Relaxed structures from a DFT study of interstitial F at the I1 stacking fault on (0001) in Ru (P63/mmc)

They can include metastable forms and reference structures, such as a clean host or a free molecule. Learned potentials proposed many of the starting structures, and made any amorphous part.

A guest at one site (FRu132), relaxed in r2SCAN with forces of up to 0.14 eV/Å left:
133
Lattice="8.1128 -4.6839 0 0 9.3679 0 -1.3521 0.7807 23.4827" pbc="T T T"
Ru 6.767 -3.908 2.092
Ru 2.712 -1.566 2.094
Ru 5.413 -1.565 2.094
Ru 1.358 0.775 2.099
Ru 4.063 0.777 2.092
Ru 6.767 0.779 2.094
Ru 0.005 3.12 2.098
Ru 2.712 3.12 2.099
Ru 5.417 3.119 2.094
Ru 1.359 5.462 2.092
Ru 4.064 5.463 2.094
Ru 0.005 7.801 2.094
Ru 4.061 -2.345 4.236
Ru 6.755 -2.349 4.222
Ru 2.719 -0.012 4.224
Ru 5.413 -0.002 4.227
Ru 1.358 2.339 4.215
Ru 4.074 2.336 4.224
Ru 6.766 2.34 4.236
Ru 0.004 4.693 4.222
Ru 2.711 4.692 4.223
Ru 5.415 4.68 4.228
Ru 1.358 7.023 4.228
Ru -0.004 9.358 4.223
Ru 1.357 0.723 6.302
Ru -0.041 3.147 6.3
Ru 2.757 3.148 6.302
Ru 5.411 -1.56 6.369
Ru 4.064 0.776 6.358
Ru 6.761 0.778 6.369
Ru 5.416 3.124 6.37
Ru 1.358 5.466 6.359
Ru 4.067 5.463 6.369
Ru 6.763 5.459 6.359
Ru 0.007 7.799 6.369
Ru 2.707 7.799 6.37
Ru 1.356 2.34 8.156
Ru 4.061 -2.344 8.496
Ru 6.77 -2.327 8.477
Ru 0.02 -0.009 8.477
Ru 2.691 -0.004 8.479
Ru 5.402 0.004 8.474
Ru 6.765 2.34 8.496
Ru 4.054 2.356 8.479
Ru -0.008 4.669 8.477
Ru 2.722 4.671 8.477
Ru 5.426 4.688 8.475
Ru 1.357 7.009 8.475
F 1.36 2.338 10.137
Ru 6.785 -3.893 10.649
Ru 1.356 5.439 10.649
Ru 5.37 -1.516 10.662
Ru 4.036 0.793 10.653
Ru 6.703 0.792 10.662
Ru 5.451 3.161 10.658
Ru 4.11 5.485 10.658
Ru 0.01 7.75 10.658
Ru 2.692 7.751 10.658
Ru 1.347 0.451 10.784
Ru -0.276 3.282 10.782
Ru 2.987 3.293 10.784
Ru -0.01 1.558 12.838
Ru 2.708 1.559 12.836
Ru 1.35 3.914 12.838
Ru 6.767 3.907 12.85
Ru 2.704 6.238 12.85
Ru 5.411 -3.112 12.851
Ru 4.04 -0.777 12.85
Ru 6.714 -0.754 12.879
Ru 5.397 1.574 12.85
Ru 4.093 3.932 12.887
Ru -0.008 6.238 12.851
Ru 1.346 8.541 12.887
Ru 6.763 -3.896 14.943
Ru 4.044 0.788 14.944
Ru 1.347 5.459 14.943
Ru 5.394 -1.562 14.963
Ru 1.347 0.785 14.955
Ru 6.754 0.793 14.963
Ru -0.008 3.128 14.956
Ru 2.698 3.125 14.955
Ru 5.413 3.124 14.965
Ru 4.054 5.479 14.965
Ru -0.013 7.802 14.965
Ru 2.706 7.803 14.965
Ru 5.405 -3.12 17.085
Ru 4.052 -0.774 17.086
Ru 6.754 -0.777 17.078
Ru -0.006 1.565 17.078
Ru 2.698 1.565 17.078
Ru 5.401 1.562 17.086
Ru 1.346 3.907 17.078
Ru 4.05 3.909 17.079
Ru 6.755 3.911 17.086
Ru -0.004 6.247 17.085
Ru 2.695 6.247 17.086
Ru 1.344 8.59 17.079
Ru 6.755 -3.899 19.213
Ru 2.697 -1.557 19.212
Ru 5.403 -1.557 19.214
Ru 1.344 0.785 19.211
Ru 4.048 0.786 19.21
Ru 6.754 0.783 19.214
Ru -0.007 3.127 19.211
Ru 2.697 3.128 19.211
Ru 5.401 3.127 19.212
Ru 1.346 5.467 19.213
Ru 4.05 5.467 19.213
Ru -0.005 7.811 19.213
Ru 5.407 -3.121 21.335
Ru 1.349 -0.777 21.332
Ru 4.054 -0.779 21.335
Ru 6.759 -0.78 21.332
Ru -0.001 1.562 21.335
Ru 2.703 1.562 21.335
Ru 5.406 1.563 21.335
Ru 1.351 3.905 21.335
Ru 4.052 3.904 21.332
Ru 6.759 3.905 21.334
Ru -0.002 6.246 21.335
Ru 2.702 6.246 21.334
Ru 2.705 -1.562 23.455
Ru 5.412 -1.561 23.456
Ru -1.349 0.78 23.455
Ru 1.354 0.779 23.459
Ru 4.059 0.779 23.453
Ru 0.001 3.122 23.451
Ru 2.707 3.122 23.459
Ru 5.41 3.123 23.455
Ru -1.35 5.462 23.456
Ru 1.355 5.463 23.455
Ru 4.058 5.462 23.454
Ru 0.003 7.807 23.454

A guest at one site (FRu132), relaxed in r2SCAN:
133
Lattice="8.1128 -4.6839 0 0 9.3679 0 -1.3521 0.7807 23.4827" pbc="T T T"
Ru 6.767 -3.907 2.101
Ru 2.711 -1.566 2.098
Ru 5.415 -1.564 2.1
Ru 1.358 0.776 2.103
Ru 4.063 0.777 2.102
Ru 6.766 0.776 2.1
Ru 0.007 3.119 2.103
Ru 2.711 3.12 2.103
Ru 5.416 3.119 2.098
Ru 1.359 5.461 2.101
Ru 4.062 5.46 2.099
Ru 0.006 7.804 2.099
Ru 4.061 -2.344 4.229
Ru 6.767 -2.343 4.23
Ru 0.007 -0.004 4.231
Ru 2.707 -0.004 4.232
Ru 5.413 -0.002 4.228
Ru 1.358 2.339 4.227
Ru 4.061 2.342 4.232
Ru 6.765 2.339 4.229
Ru 0.004 4.679 4.23
Ru 2.711 4.68 4.231
Ru 5.413 4.679 4.226
Ru 1.358 7.024 4.226
Ru 6.767 -3.906 6.344
Ru 4.062 0.777 6.346
Ru 1.358 5.461 6.344
Ru 5.408 -1.564 6.356
Ru 1.357 0.779 6.366
Ru 6.763 0.782 6.356
Ru 0.005 3.12 6.367
Ru 2.708 3.119 6.366
Ru 5.417 3.121 6.357
Ru 4.065 5.466 6.355
Ru 0.003 7.798 6.355
Ru 2.709 7.8 6.357
Ru 4.059 -2.344 8.461
Ru 6.739 -2.349 8.456
Ru 2.723 -0.022 8.456
Ru 5.401 0.004 8.457
Ru 1.354 2.341 8.472
Ru 4.084 2.336 8.456
Ru 6.763 2.341 8.461
Ru -0.004 4.706 8.456
Ru 2.719 4.707 8.453
Ru 5.425 4.689 8.457
Ru 1.356 7.009 8.457
Ru -0.013 9.343 8.453
Ru 1.345 0.52 10.505
Ru -0.218 3.249 10.505
Ru 2.926 3.259 10.505
Ru 6.773 -3.905 10.642
Ru 4.05 0.784 10.64
Ru 1.359 5.454 10.642
Ru 5.402 -1.535 10.66
Ru 6.734 0.773 10.66
Ru 5.417 3.144 10.661
Ru 4.076 5.464 10.659
Ru 0.01 7.789 10.659
Ru 2.69 7.788 10.661
F 1.36 2.337 11.438
Ru 1.347 -0.766 12.838
Ru 4.053 -0.773 12.835
Ru 6.767 -0.784 12.834
Ru 5.4 1.56 12.835
Ru 4.041 3.9 12.838
Ru 6.755 3.908 12.835
Ru 0 6.246 12.835
Ru 2.697 6.248 12.835
Ru 5.408 6.245 12.835
Ru -0.097 1.504 12.969
Ru 2.792 1.511 12.973
Ru 1.353 4.016 12.969
Ru 2.701 -1.559 14.953
Ru 5.403 -1.56 14.951
Ru 1.347 0.772 14.983
Ru 4.074 0.771 14.974
Ru 6.757 0.785 14.951
Ru -0.016 3.132 14.979
Ru 2.709 3.131 14.983
Ru 5.405 3.124 14.953
Ru 1.345 5.492 14.975
Ru 4.052 5.47 14.952
Ru 6.733 5.457 14.975
Ru -0.007 7.808 14.952
Ru 4.053 -0.782 17.087
Ru 6.751 -0.775 17.088
Ru -0.009 1.562 17.093
Ru 2.702 1.562 17.093
Ru 5.408 1.565 17.087
Ru 1.347 3.911 17.093
Ru 4.056 3.909 17.087
Ru 6.755 3.903 17.086
Ru 5.399 6.25 17.086
Ru -0.009 6.251 17.086
Ru 2.702 6.25 17.086
Ru 1.347 8.584 17.087
Ru 2.698 -1.558 19.223
Ru 5.402 -1.558 19.222
Ru 1.346 0.783 19.217
Ru 4.05 0.784 19.219
Ru 6.754 0.784 19.222
Ru -0.006 3.126 19.217
Ru 2.699 3.126 19.217
Ru 5.402 3.126 19.223
Ru 1.347 5.47 19.219
Ru 4.051 5.468 19.222
Ru 6.753 5.467 19.219
Ru -0.006 7.81 19.222
Ru 5.408 -3.122 21.341
Ru 1.349 -0.778 21.34
Ru 4.056 -0.779 21.342
Ru 6.76 -0.78 21.337
Ru -0.002 1.561 21.341
Ru 2.703 1.562 21.344
Ru 5.407 1.561 21.342
Ru 1.351 3.905 21.341
Ru 4.053 3.904 21.34
Ru 6.76 3.906 21.342
Ru 0 6.245 21.341
Ru 2.702 6.245 21.342
Ru 2.706 -1.562 23.458
Ru 5.412 -1.562 23.464
Ru -1.349 0.78 23.463
Ru 1.353 0.781 23.463
Ru 4.059 0.779 23.46
Ru 0.002 3.122 23.462
Ru 2.704 3.122 23.463
Ru 5.41 3.122 23.458
Ru -1.35 5.462 23.464
Ru 1.355 5.462 23.463
Ru 4.059 5.463 23.462
Ru 0.002 7.805 23.462

A guest at one site (FRu132), relaxed in r2SCAN with forces of up to 0.10 eV/Å left:
133
Lattice="8.1128 -4.6839 0 0 9.3679 0 -1.3521 0.7807 23.4827" pbc="T T T"
Ru 6.77 -3.909 2.088
Ru 2.711 -1.562 2.088
Ru 5.416 -1.565 2.086
Ru 1.359 0.777 2.098
Ru 4.06 0.776 2.088
Ru 6.767 0.777 2.086
Ru 0.01 3.118 2.088
Ru 2.709 3.118 2.088
Ru 5.415 3.119 2.086
Ru 1.358 5.461 2.086
Ru 4.063 5.461 2.086
Ru 0.007 7.806 2.088
Ru 6.765 -2.344 4.212
Ru 2.714 -0.005 4.231
Ru 5.42 -0.003 4.214
Ru 1.358 2.343 4.231
Ru 4.064 2.339 4.212
Ru 6.763 2.333 4.215
Ru 0.003 4.686 4.214
Ru 2.713 4.687 4.215
Ru 5.409 4.681 4.214
Ru 1.359 7.021 4.212
Ru 4.065 7.018 4.214
Ru 0.003 9.363 4.231
Ru 5.423 -1.57 6.342
Ru 4.093 0.785 6.322
Ru -0.015 3.143 6.321
Ru 2.733 3.143 6.319
Ru 5.405 3.115 6.341
Ru 1.357 5.472 6.341
Ru 6.736 5.468 6.321
Ru -0.003 7.772 6.319
Ru 2.719 7.773 6.322
Ru 1.357 0.778 6.354
Ru 6.766 0.777 6.352
Ru 4.062 5.462 6.352
Ru 2.916 -0.122 8.362
Ru 1.36 2.586 8.358
Ru -0.207 9.24 8.358
Ru 6.789 -2.358 8.469
Ru 5.43 -0.007 8.474
Ru 4.04 2.328 8.47
Ru 6.75 2.327 8.475
Ru 0 4.699 8.476
Ru 2.713 4.701 8.475
Ru 5.396 4.677 8.476
Ru 1.357 7.048 8.47
Ru 4.073 7.012 8.474
F 1.352 0.781 9.194
Ru 6.758 0.781 10.65
Ru 4.055 5.467 10.65
Ru 5.421 -1.568 10.66
Ru 4.072 0.789 10.682
Ru -0.012 3.132 10.679
Ru 2.718 3.135 10.684
Ru 5.395 3.114 10.66
Ru 1.353 5.481 10.66
Ru 6.747 5.471 10.679
Ru -0.004 7.789 10.684
Ru 2.705 7.79 10.682
Ru 1.351 0.782 11.123
Ru 5.404 -3.115 12.841
Ru 4.058 -0.781 12.843
Ru 6.752 -0.78 12.841
Ru 5.404 1.569 12.842
Ru 1.349 3.916 12.843
Ru 4.056 3.905 12.841
Ru 6.748 3.9 12.843
Ru -0.001 6.245 12.841
Ru 2.696 6.246 12.842
Ru -0.068 1.601 12.919
Ru 2.764 1.602 12.918
Ru 1.347 8.516 12.918
Ru 6.754 0.784 14.949
Ru 4.05 5.469 14.949
Ru 2.711 -1.565 14.97
Ru 5.403 -1.558 14.957
Ru 1.346 0.784 14.983
Ru 4.063 0.777 14.97
Ru -0.005 3.143 14.969
Ru 2.698 3.143 14.969
Ru 5.403 3.127 14.958
Ru 1.346 5.468 14.958
Ru 6.741 5.46 14.969
Ru -0.02 7.802 14.969
Ru 4.053 -0.778 17.091
Ru 6.753 -0.774 17.084
Ru -0.01 1.568 17.085
Ru 2.702 1.569 17.084
Ru 5.406 1.565 17.087
Ru 1.346 3.911 17.09
Ru 4.051 3.911 17.086
Ru 6.751 3.906 17.09
Ru -0.009 6.246 17.086
Ru 2.7 6.246 17.087
Ru 5.399 6.249 17.084
Ru 1.344 8.585 17.084
Ru 6.753 -3.899 19.211
Ru 2.697 -1.557 19.212
Ru 5.403 -1.558 19.217
Ru 1.344 0.785 19.211
Ru 4.049 0.786 19.212
Ru 6.754 0.784 19.215
Ru -0.008 3.127 19.211
Ru 2.698 3.127 19.213
Ru 5.4 3.126 19.217
Ru 1.345 5.47 19.217
Ru 4.05 5.469 19.215
Ru -0.007 7.81 19.213
Ru 5.408 -3.121 21.335
Ru 1.349 -0.778 21.332
Ru 4.055 -0.779 21.334
Ru 6.759 -0.78 21.335
Ru 0 1.562 21.333
Ru 2.7 1.563 21.332
Ru 5.406 1.563 21.334
Ru 1.35 3.903 21.333
Ru 4.053 3.905 21.334
Ru 6.76 3.905 21.333
Ru -0.003 6.248 21.334
Ru 2.701 6.247 21.334
Ru 2.705 -1.561 23.449
Ru -1.349 0.78 23.45
Ru 4.057 0.78 23.449
Ru 0.003 3.121 23.45
Ru 5.41 3.123 23.45
Ru -1.35 5.463 23.449
Ru 1.353 5.464 23.45
Ru 4.059 5.464 23.449
Ru 5.411 -1.562 23.454
Ru 1.352 0.781 23.454
Ru 2.706 3.121 23.453
Ru 0.002 7.806 23.453

A guest at one site (FRu132), relaxed in r2SCAN:
133
Lattice="8.1128 -4.6839 0 0 9.3679 0 -1.3521 0.7807 23.4827" pbc="T T T"
Ru 1.359 0.694 1.997
Ru -0.064 3.16 1.996
Ru 2.782 3.16 1.997
Ru 5.411 -1.557 2.087
Ru 4.068 0.774 2.087
Ru 6.758 0.776 2.087
Ru 5.42 3.127 2.087
Ru 1.359 5.467 2.086
Ru 4.074 5.461 2.086
Ru 6.762 5.457 2.086
Ru 0.012 7.793 2.086
Ru 2.707 7.794 2.087
Ru 1.359 2.338 3.783
Ru 4.062 -2.346 4.247
Ru 6.768 -2.33 4.216
Ru 0.018 -0.01 4.215
Ru 2.695 -0.009 4.217
Ru 5.404 0.002 4.239
Ru 6.767 2.339 4.247
Ru 4.059 2.354 4.217
Ru -0.007 4.671 4.216
Ru 2.722 4.674 4.215
Ru 5.422 4.686 4.239
Ru 1.357 7.013 4.239
F 1.358 2.338 5.711
Ru 6.792 -3.891 6.386
Ru 5.396 -1.563 6.385
Ru 4.036 0.793 6.386
Ru 6.756 0.792 6.385
Ru 5.432 3.121 6.385
Ru 1.357 5.432 6.386
Ru 4.074 5.477 6.387
Ru -0.002 7.785 6.387
Ru 2.717 7.787 6.385
Ru 1.356 0.533 6.526
Ru -0.204 3.241 6.524
Ru 2.921 3.243 6.526
Ru 6.726 -2.359 8.542
Ru 4.06 -2.344 8.508
Ru 2.74 -0.029 8.543
Ru 5.404 0.002 8.518
Ru 1.357 2.339 8.515
Ru 4.099 2.326 8.543
Ru 6.764 2.339 8.508
Ru -0.002 4.722 8.542
Ru 2.714 4.723 8.543
Ru 5.421 4.685 8.518
Ru 1.357 7.014 8.518
Ru -0.029 9.34 8.543
Ru 6.762 -3.9 10.687
Ru 5.403 -1.562 10.684
Ru 1.355 0.781 10.663
Ru 4.05 0.784 10.691
Ru 6.759 0.785 10.684
Ru -0.001 3.123 10.665
Ru 2.705 3.12 10.663
Ru 5.412 3.127 10.685
Ru 1.35 5.462 10.687
Ru 4.063 5.471 10.682
Ru -0.002 7.798 10.682
Ru 2.703 7.801 10.685
Ru 1.347 -0.778 12.843
Ru 4.052 -0.778 12.847
Ru 6.756 -0.778 12.841
Ru -0.003 1.564 12.839
Ru 2.699 1.564 12.84
Ru 5.404 1.564 12.847
Ru 1.348 3.905 12.839
Ru 4.051 3.907 12.843
Ru 6.756 3.907 12.846
Ru -0.003 6.248 12.847
Ru 2.699 6.248 12.846
Ru 5.404 6.247 12.847
Ru 6.757 -3.897 14.941
Ru 2.697 -1.558 14.939
Ru 5.404 -1.557 14.94
Ru 1.345 0.787 14.939
Ru 4.048 0.786 14.94
Ru 6.755 0.783 14.94
Ru -0.006 3.126 14.937
Ru 2.695 3.126 14.939
Ru 5.402 3.127 14.939
Ru 1.344 5.464 14.941
Ru 4.051 5.468 14.94
Ru -0.006 7.81 14.94
Ru 5.402 -3.12 17.061
Ru 1.346 -0.776 17.059
Ru 4.051 -0.777 17.059
Ru 6.755 -0.778 17.063
Ru -0.006 1.565 17.065
Ru 2.698 1.565 17.063
Ru 5.403 1.564 17.059
Ru 1.346 3.906 17.065
Ru 4.049 3.907 17.059
Ru 6.754 3.907 17.059
Ru -0.006 6.25 17.061
Ru 2.698 6.25 17.059
Ru 6.754 -3.9 19.191
Ru 2.698 -1.558 19.19
Ru 5.401 -1.557 19.191
Ru 1.345 0.784 19.191
Ru 4.049 0.785 19.188
Ru 6.753 0.785 19.191
Ru -0.006 3.126 19.187
Ru 2.698 3.127 19.191
Ru 5.402 3.127 19.19
Ru 1.346 5.469 19.191
Ru 4.049 5.468 19.187
Ru -0.007 7.811 19.187
Ru 4.052 -0.779 21.308
Ru 6.757 -0.779 21.312
Ru -0.002 1.559 21.313
Ru 2.703 1.562 21.303
Ru 5.404 1.564 21.308
Ru 1.353 3.906 21.313
Ru 4.057 3.905 21.307
Ru 6.758 3.902 21.309
Ru -0.001 6.248 21.303
Ru 2.704 6.249 21.309
Ru 5.406 6.245 21.303
Ru 1.351 8.586 21.307
Ru 2.706 -1.562 23.438
Ru 5.394 -1.571 23.422
Ru 1.37 0.769 23.422
Ru 4.058 0.78 23.433
Ru 6.762 0.798 23.422
Ru 0.002 3.122 23.421
Ru 2.723 3.113 23.422
Ru 5.41 3.121 23.438
Ru 1.355 5.482 23.423
Ru 4.06 5.463 23.433
Ru 6.747 5.454 23.423
Ru 0.003 7.805 23.433

A guest at one site (FRu132), relaxed in r2SCAN:
133
Lattice="8.1128 -4.6839 0 0 9.3679 0 -1.3521 0.7807 23.4827" pbc="T T T"
F 2.707 1.559 1.478
Ru 2.713 -1.553 2.116
Ru 5.45 -1.569 2.104
Ru 6.788 0.749 2.104
Ru 0.022 3.109 2.114
Ru 5.406 3.11 2.116
Ru 6.747 5.433 2.104
Ru 1.372 5.492 2.104
Ru 4.052 5.493 2.105
Ru -0.027 7.796 2.105
Ru 1.116 0.632 2.24
Ru 4.306 0.636 2.237
Ru 2.714 3.401 2.24
Ru 6.773 -2.351 4.27
Ru 4.065 -2.338 4.271
Ru 2.71 -0.015 4.27
Ru 5.452 -0.025 4.321
Ru 1.349 2.344 4.268
Ru 4.072 2.344 4.27
Ru 6.761 2.332 4.271
Ru 0.014 4.678 4.27
Ru 2.709 4.727 4.321
Ru 5.406 4.679 4.269
Ru 1.355 7.03 4.269
Ru -0.035 9.342 4.321
Ru 2.709 -1.561 6.393
Ru 5.418 -1.575 6.407
Ru 1.355 0.776 6.396
Ru 4.064 0.776 6.395
Ru 6.777 0.779 6.407
Ru 0.009 3.117 6.393
Ru 2.71 3.122 6.396
Ru 5.41 3.118 6.393
Ru 1.35 5.469 6.406
Ru 4.07 5.469 6.406
Ru 6.755 5.464 6.406
Ru 0.003 7.792 6.406
Ru 4.058 -2.344 8.506
Ru 6.767 -2.343 8.506
Ru 0.004 -0.003 8.503
Ru 2.708 -0.001 8.497
Ru 5.411 -0.002 8.503
Ru 1.357 2.339 8.496
Ru 4.059 2.339 8.497
Ru 6.763 2.341 8.506
Ru 0.004 4.678 8.506
Ru 2.709 4.682 8.503
Ru 5.412 4.68 8.506
Ru 1.357 7.024 8.506
Ru 2.702 -1.56 10.667
Ru 5.412 -1.557 10.666
Ru 1.352 0.778 10.664
Ru 4.056 0.781 10.663
Ru 6.759 0.775 10.666
Ru 0.002 3.121 10.666
Ru 2.706 3.124 10.664
Ru 5.406 3.124 10.667
Ru 1.355 5.464 10.665
Ru 4.054 5.461 10.667
Ru 6.762 5.462 10.665
Ru 0.002 7.81 10.667
Ru 5.405 -3.121 12.827
Ru 1.349 -0.778 12.828
Ru 4.051 -0.777 12.827
Ru 6.758 -0.779 12.828
Ru -0.002 1.563 12.83
Ru 2.7 1.563 12.829
Ru 5.402 1.563 12.827
Ru 1.349 3.904 12.83
Ru 4.053 3.905 12.828
Ru 6.756 3.905 12.827
Ru -0.004 6.247 12.827
Ru 2.7 6.248 12.827
Ru 6.755 -3.901 14.928
Ru 2.699 -1.558 14.929
Ru 5.403 -1.558 14.927
Ru 1.346 0.783 14.926
Ru 4.051 0.783 14.928
Ru 6.755 0.783 14.927
Ru -0.006 3.126 14.926
Ru 2.699 3.126 14.926
Ru 5.403 3.125 14.929
Ru 1.347 5.468 14.928
Ru 4.051 5.468 14.928
Ru -0.005 7.809 14.928
Ru 1.346 -0.778 17.051
Ru 4.051 -0.777 17.051
Ru 6.755 -0.778 17.051
Ru -0.006 1.564 17.052
Ru 2.699 1.564 17.053
Ru 5.403 1.563 17.051
Ru 1.347 3.907 17.052
Ru 4.05 3.907 17.051
Ru 6.753 3.907 17.051
Ru -0.005 6.249 17.051
Ru 2.697 6.25 17.051
Ru 5.402 6.248 17.051
Ru 2.699 -1.557 19.188
Ru 5.401 -1.558 19.188
Ru 1.345 0.783 19.182
Ru 4.052 0.783 19.187
Ru 6.754 0.785 19.188
Ru -0.007 3.127 19.182
Ru 2.698 3.127 19.182
Ru 5.402 3.125 19.188
Ru 1.345 5.471 19.188
Ru 4.049 5.469 19.188
Ru 6.751 5.467 19.188
Ru -0.008 7.811 19.188
Ru 4.058 -0.781 21.315
Ru 6.746 -0.772 21.303
Ru -0.015 1.554 21.297
Ru 2.715 1.555 21.297
Ru 5.41 1.56 21.315
Ru 1.35 3.919 21.297
Ru 4.068 3.913 21.302
Ru 6.755 3.901 21.315
Ru 5.402 6.244 21.314
Ru -0.002 6.251 21.314
Ru 2.703 6.251 21.315
Ru 1.35 8.572 21.302
Ru 1.354 0.692 23.326
Ru -0.072 3.164 23.325
Ru 2.781 3.165 23.326
Ru 4.065 0.776 23.434
Ru 1.354 5.47 23.435
Ru 6.757 5.46 23.435
Ru 2.705 -1.557 23.45
Ru 5.417 -1.565 23.451
Ru 5.405 3.119 23.45
Ru -1.345 5.459 23.451
Ru 4.055 5.459 23.45
Ru 0.004 7.811 23.45

A guest at one site (FRu132), relaxed in r2SCAN:
133
Lattice="8.1128 -4.6839 0 0 9.3679 0 -1.3521 0.7807 23.4827" pbc="T T T"
Ru 6.753 -2.338 0.01
Ru 2.706 -0.001 0.002
Ru 5.447 -0.013 0.031
Ru 6.774 2.346 0.01
Ru 1.348 2.377 0.033
Ru 4.067 2.379 0.033
Ru 0.003 4.682 -0.001
Ru 2.707 4.67 0.01
Ru 5.411 4.682 -0.001
Ru 8.081 4.67 0.033
Ru 1.325 6.999 0.033
Ru 4.087 6.999 0.031
Ru 5.417 -1.566 2.134
Ru 1.357 0.778 2.116
Ru 4.067 0.778 2.115
Ru 6.774 0.777 2.136
Ru 0.004 3.123 2.135
Ru 2.711 3.119 2.136
Ru 5.42 3.124 2.134
Ru 1.357 5.454 2.134
Ru 4.066 5.455 2.136
Ru 6.762 5.461 2.135
Ru 0.006 7.802 2.136
Ru 2.712 7.798 2.115
Ru 4.059 -2.344 4.262
Ru 6.767 -2.345 4.265
Ru 0.009 -0.002 4.263
Ru 2.71 -0.003 4.254
Ru 5.411 -0.002 4.262
Ru 1.359 2.335 4.263
Ru 4.063 2.335 4.262
Ru 6.768 2.338 4.264
Ru 0.006 4.68 4.261
Ru 2.711 4.68 4.264
Ru 5.415 4.681 4.261
Ru 1.361 7.024 4.262
Ru 6.767 -3.906 6.386
Ru 2.71 -1.563 6.386
Ru 5.415 -1.565 6.381
Ru 1.36 0.776 6.384
Ru 4.061 0.777 6.386
Ru 6.766 0.778 6.387
Ru 0.006 3.118 6.386
Ru 2.71 3.118 6.381
Ru 5.415 3.119 6.385
Ru 1.359 5.461 6.385
Ru 4.062 5.461 6.387
Ru 0.007 7.803 6.381
Ru 4.061 -2.343 8.479
Ru 6.764 -2.344 8.482
Ru 0.006 -0.003 8.48
Ru 2.706 -0.001 8.478
Ru 5.412 -0.003 8.479
Ru 1.358 2.338 8.48
Ru 4.061 2.34 8.48
Ru 6.767 2.341 8.481
Ru 0.005 4.681 8.481
Ru 2.708 4.679 8.481
Ru 5.414 4.681 8.481
Ru 1.356 7.023 8.48
Ru 6.764 -3.903 10.641
Ru 5.405 -1.559 10.636
Ru 1.354 0.78 10.639
Ru 4.059 0.784 10.642
Ru 6.76 0.781 10.642
Ru 0.001 3.119 10.641
Ru 2.705 3.121 10.638
Ru 5.408 3.12 10.637
Ru 1.354 5.467 10.637
Ru 4.056 5.465 10.642
Ru 0.002 7.806 10.638
Ru 2.703 7.803 10.642
Ru 5.402 -3.119 12.798
Ru 4.053 -0.779 12.794
Ru 6.754 -0.777 12.798
Ru -0.007 1.565 12.805
Ru 2.704 1.567 12.805
Ru 5.406 1.564 12.798
Ru 1.349 3.907 12.794
Ru 4.053 3.908 12.799
Ru 6.756 3.904 12.794
Ru -0.006 6.245 12.799
Ru 2.7 6.246 12.798
Ru 1.348 8.585 12.805
Ru 5.401 -1.557 14.901
Ru 1.346 0.784 14.891
Ru 4.069 0.776 14.893
Ru 6.754 0.784 14.907
Ru -0.007 3.146 14.892
Ru 2.7 3.145 14.892
Ru 5.404 3.127 14.902
Ru 1.347 5.466 14.902
Ru 4.05 5.468 14.907
Ru 6.737 5.459 14.892
Ru -0.021 7.799 14.892
Ru 2.715 7.798 14.893
Ru 5.399 -3.112 17.042
Ru 4.056 -0.78 17.041
Ru 6.746 -0.778 17.042
Ru -0.077 1.606 16.951
Ru 2.768 1.606 16.953
Ru 5.407 1.573 17.043
Ru 1.347 3.913 17.041
Ru 4.06 3.907 17.042
Ru 6.75 3.903 17.041
Ru -0.001 6.24 17.042
Ru 2.693 6.241 17.043
Ru 1.345 8.51 16.953
Ru 1.345 0.785 18.746
Ru 6.757 -3.883 19.173
Ru 5.393 -1.552 19.194
Ru 4.046 0.801 19.174
Ru 6.754 0.785 19.202
Ru -0.019 3.116 19.173
Ru 2.711 3.118 19.173
Ru 5.411 3.132 19.193
Ru 1.345 5.458 19.193
Ru 4.049 5.468 19.202
Ru 0.007 7.803 19.173
Ru 2.682 7.806 19.174
F 1.353 0.78 20.678
Ru 4.029 -0.765 21.334
Ru 6.745 -0.766 21.337
Ru 5.426 1.568 21.337
Ru 1.351 3.876 21.334
Ru 4.07 3.919 21.337
Ru 6.783 3.918 21.334
Ru -0.007 6.225 21.337
Ru 2.708 6.227 21.337
Ru 5.389 6.251 21.337
Ru -0.218 1.687 21.475
Ru 2.921 1.69 21.476
Ru 1.349 8.336 21.476
